Computed properties of Na4SrCSe (P-6m2)

This crystal was modelled from Na4SrCS (P-6m2; itself a randomly generated crystal) by replacing S by Se.

VASP relaxed the cell in r2SCAN, with PBE PAW potentials (C, Na_pv, Se, Sr_sv), a 520 eV cutoff, Gaussian smearing of 0.1 eV. A copy was also relaxed with PBEsol (VASP) and the machine-learned potential MACE-MPA-0.

Computing times, on virtual CPUs of a shared Intel Xeon server
Method | k-points | One run
r2SCAN (VASP) | 9×9×4 | not given
r2SCAN (GPAW) | 9×9×4 | 2.1 min on 4 CPUs
PBEsol (VASP) | 9×9×4 | not given
r2SCAN+rVV10 (VASP) | 9×9×4 | not given
MACE-MPA-0 | n/a | under 1 s on 1 CPU
One run is the wall time to compute the 7-atom cell from scratch, at fixed geometry with those k-points, plus any analysis of its bands, orbitals and charges, which differs between methods.

A machine-learned potential finds that this structure, once disturbed, distorts and gains at least 84 meV per atom. The formation energy's elemental references include diamond-cubic C. The density of states is a broadened average over interpolated bands, and can be 20% or more from the value at the Fermi level itself.

Formation energy (eV/atom): r2SCAN gives −0.037, PBEsol gives 0.098, MACE-MPA-0 gives 0.092
Volume per atom (Å³): r2SCAN gives 24.38, PBEsol gives 24.28, MACE-MPA-0 gives 25.86
Bulk modulus (GPa): MACE-MPA-0 gives 28
Density of states at E_F (states/eV per atom): r2SCAN gives 0.19, PBEsol gives 0.23

It has no band gap in r2SCAN, and the states at the Fermi level are mainly C p.

At 0 K, MACE-MPA-0 finds it unstable, with imaginary vibration at the zone centre (down to 159i cm⁻¹).

data_Na4SrCSe
_symmetry_space_group_name_H-M 'P-6m2'
_symmetry_Int_Tables_number 187
_cell_length_a 4.782
_cell_length_b 4.782
_cell_length_c 8.617
_cell_angle_alpha 90
_cell_angle_beta 90
_cell_angle_gamma 120
loop_
_atom_site_label
_atom_site_fract_x
_atom_site_fract_y
_atom_site_fract_z
C1 0.6667 0.3333 0.5
Na1 0.6667 0.3333 0.1646
Na2 0.3333 0.6667 0.3233
Se1 0.3333 0.6667 0
Sr1 0 0 0.5